Relaxed structures from a DFT study of these cases:
- interstitial O in Mo (Im-3m)
- a neutral Mo vacancy in Mo (Im-3m)
- O trapped at a vacancy in Mo (Im-3m)
- O migration by the interstitial mechanism in Mo (Im-3m)

They can include metastable forms, forms that only their symmetry keeps from distorting, and reference structures, such as a clean host or a free molecule. Many lattices were held, and may come from another functional. Learned potentials proposed many of the starting structures, and made any amorphous part.

A supercell (108 Mo and 1 O atoms), relaxed in r2SCAN:
109
Lattice="0 -9.4642 -9.4642 9.4642 -9.4642 0 -9.4642 -9.4642 0" pbc="T T T"
Mo -3.165 -22.092 -9.46
Mo 0 -22.092 -9.455
Mo 3.165 -22.092 -9.459
Mo -3.166 -18.929 -9.455
Mo 3.165 -18.929 -9.455
Mo -6.319 -15.782 -9.456
Mo -3.165 -15.765 -9.459
Mo 0 -15.766 -9.455
Mo 3.165 -15.765 -9.459
Mo 6.32 -15.782 -9.455
Mo -3.145 -12.611 -9.455
Mo 3.145 -12.612 -9.456
Mo 0 -18.929 -9.431
Mo -1.573 -23.668 -7.886
Mo 1.574 -23.668 -7.886
Mo -4.74 -20.504 -7.886
Mo -1.584 -20.512 -7.886
Mo 1.582 -20.512 -7.886
Mo 4.739 -20.503 -7.886
Mo -4.739 -17.354 -7.886
Mo 4.739 -17.354 -7.886
Mo -7.875 -17.345 -7.886
Mo -1.583 -17.346 -7.886
Mo 1.583 -17.346 -7.886
Mo 7.876 -17.343 -7.886
Mo -4.732 -14.196 -7.886
Mo -1.575 -14.189 -7.886
Mo 1.574 -14.189 -7.886
Mo 4.732 -14.196 -7.886
Mo -1.588 -11.049 -7.887
Mo 1.587 -11.049 -7.886
O 0.012 -9.481 -7.886
Mo 0 -22.092 -6.318
Mo -3.166 -18.929 -6.317
Mo 0 -18.929 -6.342
Mo 3.165 -18.929 -6.317
Mo -6.319 -15.782 -6.317
Mo -3.165 -15.765 -6.313
Mo 0 -15.766 -6.318
Mo 3.165 -15.765 -6.313
Mo 6.32 -15.782 -6.317
Mo -6.299 -12.628 -6.313
Mo -3.145 -12.612 -6.317
Mo 0 -12.623 -6.288
Mo 3.145 -12.612 -6.316
Mo 6.299 -12.628 -6.313
Mo -3.159 -9.464 -6.286
Mo 3.159 -9.464 -6.285
Mo 0 -6.307 -6.29
Mo -0.002 -9.461 -5.941
Mo -1.584 -20.514 -4.755
Mo 1.585 -20.513 -4.755
Mo -1.585 -17.344 -4.755
Mo 1.584 -17.343 -4.755
Mo -4.733 -17.348 -4.733
Mo 4.733 -17.348 -4.732
Mo -7.885 -14.198 -4.732
Mo -4.732 -14.196 -4.731
Mo -1.58 -14.195 -4.732
Mo 1.58 -14.195 -4.732
Mo 4.732 -14.196 -4.731
Mo 7.884 -14.198 -4.732
Mo -1.593 -11.056 -4.682
Mo 1.591 -11.056 -4.683
Mo -4.731 -11.045 -4.733
Mo 4.731 -11.045 -4.732
Mo -1.592 -7.872 -4.681
Mo 1.591 -7.872 -4.682
Mo -0.001 -18.928 -3.286
Mo -0.001 -22.088 -3.176
Mo -3.163 -18.929 -3.178
Mo 3.163 -18.929 -3.178
Mo -3.162 -15.766 -3.162
Mo 0 -15.768 -3.176
Mo 3.162 -15.767 -3.162
Mo -6.303 -12.627 -3.162
Mo 6.302 -12.627 -3.162
Mo -6.303 -15.767 -3.146
Mo 6.302 -15.766 -3.146
Mo -3.162 -12.626 -3.147
Mo -0.001 -12.624 -3.132
Mo 3.161 -12.627 -3.146
Mo -3.163 -9.464 -3.13
Mo 3.163 -9.465 -3.13
Mo 0 -6.304 -3.132
Mo 0 -9.464 -3.023
Mo -1.592 -17.336 -1.627
Mo 1.591 -17.337 -1.626
Mo -4.732 -14.196 -1.577
Mo -1.58 -14.198 -1.576
Mo 1.579 -14.198 -1.576
Mo 4.732 -14.196 -1.577
Mo -7.873 -11.056 -1.625
Mo 7.872 -11.056 -1.626
Mo -4.733 -11.045 -1.576
Mo -1.584 -11.049 -1.553
Mo 1.585 -11.049 -1.554
Mo 4.733 -11.045 -1.576
Mo -4.733 -7.883 -1.576
Mo -1.585 -7.88 -1.553
Mo 1.583 -7.879 -1.553
Mo 4.732 -7.884 -1.576
Mo -1.58 -4.73 -1.576
Mo 1.58 -4.73 -1.576
Mo -0.002 -18.926 -0.368
Mo 0 -15.771 -0.019
Mo -6.305 -9.464 -0.023
Mo 6.305 -9.464 -0.022
Mo 0 -3.159 -0.02

A supercell (108 Mo and 1 O atoms), relaxed in r2SCAN:
109
Lattice="0 -9.4642 -9.4642 9.4642 -9.4642 0 -9.4642 -9.4642 0" pbc="T T T"
Mo -3.16 -25.225 -9.462
Mo 3.16 -25.224 -9.462
Mo -3.16 -22.068 -9.46
Mo 3.159 -22.067 -9.46
Mo 0 -21.977 -9.461
Mo -6.304 -18.943 -9.462
Mo -3.162 -18.923 -9.457
Mo 0 -18.903 -9.457
Mo 3.161 -18.923 -9.457
Mo 6.304 -18.943 -9.462
Mo -3.162 -15.78 -9.457
Mo 0 -15.8 -9.457
Mo 3.161 -15.78 -9.457
Mo 0 -12.726 -9.461
Mo -3.16 -12.635 -9.46
Mo 3.159 -12.635 -9.46
O 0.004 -26.816 -9.14
Mo -1.59 -23.63 -7.875
Mo 1.589 -23.63 -7.875
Mo -4.733 -20.505 -7.881
Mo -1.583 -20.488 -7.879
Mo 1.582 -20.488 -7.879
Mo 4.733 -20.505 -7.881
Mo -4.737 -17.351 -7.88
Mo -1.581 -17.351 -7.878
Mo 1.581 -17.351 -7.878
Mo 4.737 -17.351 -7.88
Mo -4.733 -14.197 -7.881
Mo -1.583 -14.215 -7.879
Mo 1.582 -14.215 -7.879
Mo 4.733 -14.198 -7.881
Mo -1.59 -11.073 -7.875
Mo 1.589 -11.073 -7.875
Mo -7.86 -17.352 -7.841
Mo 7.863 -17.351 -7.843
Mo 0 -22.066 -6.301
Mo -3.161 -18.926 -6.297
Mo 0 -18.923 -6.301
Mo 3.161 -18.926 -6.297
Mo -6.307 -15.775 -6.3
Mo -3.161 -15.776 -6.297
Mo 0 -15.779 -6.301
Mo 3.161 -15.776 -6.297
Mo 6.307 -15.775 -6.3
Mo -6.304 -12.616 -6.301
Mo -3.16 -12.622 -6.302
Mo 0 -12.637 -6.301
Mo 3.16 -12.622 -6.301
Mo 6.304 -12.616 -6.302
Mo -3.157 -9.463 -6.3
Mo 0 -9.495 -6.273
Mo 3.157 -9.463 -6.3
Mo 0 -6.279 -6.273
Mo -1.579 -20.506 -4.729
Mo 1.578 -20.506 -4.729
Mo -4.73 -17.351 -4.725
Mo -1.574 -17.351 -4.73
Mo 1.573 -17.351 -4.729
Mo 4.729 -17.351 -4.725
Mo -7.884 -14.196 -4.726
Mo -4.732 -14.192 -4.728
Mo -1.579 -14.197 -4.729
Mo 1.578 -14.197 -4.729
Mo 4.732 -14.192 -4.728
Mo 7.883 -14.196 -4.726
Mo -4.732 -11.047 -4.728
Mo -1.581 -11.043 -4.726
Mo 1.58 -11.043 -4.726
Mo 4.732 -11.047 -4.728
Mo -1.582 -7.887 -4.725
Mo 1.581 -7.887 -4.724
Mo 0 -18.937 -3.153
Mo -6.302 -15.778 -3.153
Mo 0 -15.766 -3.152
Mo 6.301 -15.778 -3.153
Mo -6.302 -12.625 -3.158
Mo -3.163 -12.614 -3.159
Mo 0 -12.601 -3.157
Mo 3.162 -12.614 -3.158
Mo 6.301 -12.625 -3.159
Mo -3.163 -9.461 -3.154
Mo 0 -9.458 -3.152
Mo 3.163 -9.461 -3.153
Mo 0 -6.316 -3.152
Mo 0 -3.174 -3.157
Mo 3.147 -18.921 -3.142
Mo -3.148 -15.782 -3.142
Mo 3.147 -15.782 -3.142
Mo 6.316 -9.456 -3.142
Mo -1.612 -17.351 -1.61
Mo 1.61 -17.351 -1.608
Mo -4.732 -14.198 -1.573
Mo 4.732 -14.197 -1.574
Mo -1.593 -14.145 -1.595
Mo 1.592 -14.145 -1.595
Mo -7.872 -11.094 -1.595
Mo 7.871 -11.093 -1.595
Mo -4.733 -11.041 -1.574
Mo -1.582 -11.021 -1.577
Mo 1.582 -11.021 -1.577
Mo 4.732 -11.041 -1.574
Mo -4.73 -7.887 -1.57
Mo -1.582 -7.887 -1.573
Mo 1.582 -7.887 -1.573
Mo 4.729 -7.887 -1.57
Mo -1.582 -4.754 -1.577
Mo 1.582 -4.754 -1.577
Mo -0.001 -15.451 -0.046
Mo -0.001 -0.324 -0.046

A supercell (107 Mo and 1 O atoms), relaxed in r2SCAN:
108
Lattice="0 -9.4642 -9.4642 9.4642 -9.4642 0 -9.4642 -9.4642 0" pbc="T T T"
Mo 0 -25.234 -9.426
Mo -6.305 -18.928 -9.428
Mo 6.305 -18.928 -9.428
Mo 0 -12.622 -9.426
Mo -1.58 -23.658 -7.886
Mo 1.58 -23.657 -7.886
Mo -4.729 -20.509 -7.886
Mo -1.58 -20.508 -7.896
Mo 1.58 -20.509 -7.896
Mo 4.728 -20.509 -7.886
Mo -7.888 -17.354 -7.879
Mo 7.888 -17.354 -7.879
Mo -4.729 -17.349 -7.887
Mo -1.58 -17.348 -7.896
Mo 1.58 -17.348 -7.896
Mo 4.729 -17.348 -7.886
Mo -4.732 -14.196 -7.882
Mo -1.58 -14.199 -7.885
Mo 1.58 -14.199 -7.885
Mo 4.731 -14.196 -7.882
Mo -1.576 -11.038 -7.878
Mo 1.576 -11.038 -7.878
Mo 0 -18.928 -6.373
Mo 0 -22.083 -6.314
Mo -3.156 -18.929 -6.314
Mo 3.156 -18.928 -6.314
Mo -6.319 -15.782 -6.322
Mo -3.165 -15.764 -6.311
Mo 0 -15.774 -6.314
Mo 3.165 -15.764 -6.311
Mo 6.319 -15.782 -6.322
Mo -6.299 -12.629 -6.312
Mo -3.146 -12.611 -6.322
Mo 0 -12.614 -6.305
Mo 3.145 -12.61 -6.321
Mo 6.299 -12.629 -6.312
Mo -3.152 -9.464 -6.304
Mo 0 -9.464 -6.344
Mo 3.152 -9.464 -6.304
Mo 0 -6.314 -6.305
Mo -1.585 -20.514 -4.743
Mo 1.584 -20.514 -4.743
Mo -4.733 -17.354 -4.732
Mo 4.733 -17.354 -4.732
Mo -1.584 -17.344 -4.743
Mo 1.584 -17.344 -4.743
Mo -7.89 -14.197 -4.732
Mo -4.732 -14.196 -4.726
Mo -1.574 -14.195 -4.732
Mo 1.574 -14.195 -4.732
Mo 4.732 -14.196 -4.726
Mo 7.89 -14.197 -4.732
Mo -4.731 -11.039 -4.732
Mo -1.578 -11.041 -4.724
Mo 1.577 -11.041 -4.724
Mo 4.731 -11.039 -4.732
Mo -1.578 -7.887 -4.724
Mo 1.577 -7.887 -4.724
Mo 0 -18.929 -3.343
Mo 0 -22.076 -3.153
Mo -3.149 -18.928 -3.152
Mo 3.149 -18.928 -3.152
Mo -6.303 -15.766 -3.164
Mo 0 -15.782 -3.152
Mo 6.302 -15.766 -3.164
Mo -3.162 -12.627 -3.164
Mo 0 -12.625 -3.153
Mo 3.162 -12.626 -3.164
Mo -3.16 -9.464 -3.151
Mo 0 -9.464 -3.167
Mo 3.16 -9.464 -3.151
Mo 0 -6.303 -3.153
Mo -3.142 -15.785 -3.146
Mo 3.142 -15.785 -3.146
Mo -6.323 -12.607 -3.146
Mo 6.323 -12.607 -3.146
Mo -4.732 -14.196 -1.567
Mo -1.577 -14.213 -1.579
Mo 1.577 -14.213 -1.579
Mo 4.732 -14.196 -1.567
Mo -4.747 -11.041 -1.579
Mo -1.584 -11.048 -1.58
Mo 1.584 -11.047 -1.58
Mo 4.747 -11.041 -1.579
Mo -4.745 -7.886 -1.579
Mo -1.583 -7.881 -1.58
Mo 1.583 -7.881 -1.58
Mo 4.745 -7.886 -1.579
Mo -1.577 -4.715 -1.579
Mo 1.577 -4.715 -1.579
Mo -1.539 -17.395 -1.515
Mo 1.538 -17.395 -1.516
Mo -7.927 -10.998 -1.516
Mo 7.927 -10.998 -1.515
O -0.001 -18.928 -1.307
Mo -3.142 -15.787 -0.008
Mo 3.142 -15.787 -0.008
Mo -6.323 -12.605 -0.008
Mo -3.162 -12.625 -0.008
Mo 0 -12.624 -0.004
Mo 3.162 -12.625 -0.008
Mo 6.323 -12.605 -0.008
Mo -3.162 -9.464 -0.003
Mo 0 -9.464 -0.025
Mo 3.162 -9.464 -0.003
Mo -3.161 -6.303 -0.008
Mo 0 -6.304 -0.004
Mo 3.161 -6.303 -0.008
